Relaxed structures: CdSe/InAs on GaSb(110)

Each layer is strained to the substrate's lattice, and an alloy is one quasirandom cell.

A superlattice of the two layers (As8Cd8In8Se8), relaxed in r2SCAN:
32
Lattice="4.3197 0 0 0 6.109 0 0 0 34.4795" pbc="T T T"
Cd 0 6.102 1.016
Se 2.16 4.513 1.077
Cd 2.16 2.957 3.242
Se 0 1.43 3.253
Se 2.16 4.495 5.397
Cd 0 6.025 5.419
Se 0 1.446 7.577
Cd 2.16 2.977 7.565
Se 2.16 4.501 9.729
Cd 0 6.031 9.741
Se 0 1.441 11.909
Cd 2.16 2.971 11.887
Se 2.16 4.484 14.053
Cd 0 6.011 14.064
Se 0 1.459 16.229
Cd 2.16 3.048 16.29
As 2.16 4.633 18.361
In 0 0 18.464
As 0 1.63 20.527
In 2.16 3.152 20.527
In 0 0.085 22.669
As 2.16 4.672 22.682
As 0 1.617 24.816
In 2.16 3.137 24.825
In 0 0.082 26.961
As 2.16 4.672 26.969
As 0 1.618 29.104
In 2.16 3.139 29.116
In 0 0.097 31.259
As 2.16 4.685 31.259
In 2.16 3.055 33.321
As 0 1.578 33.424
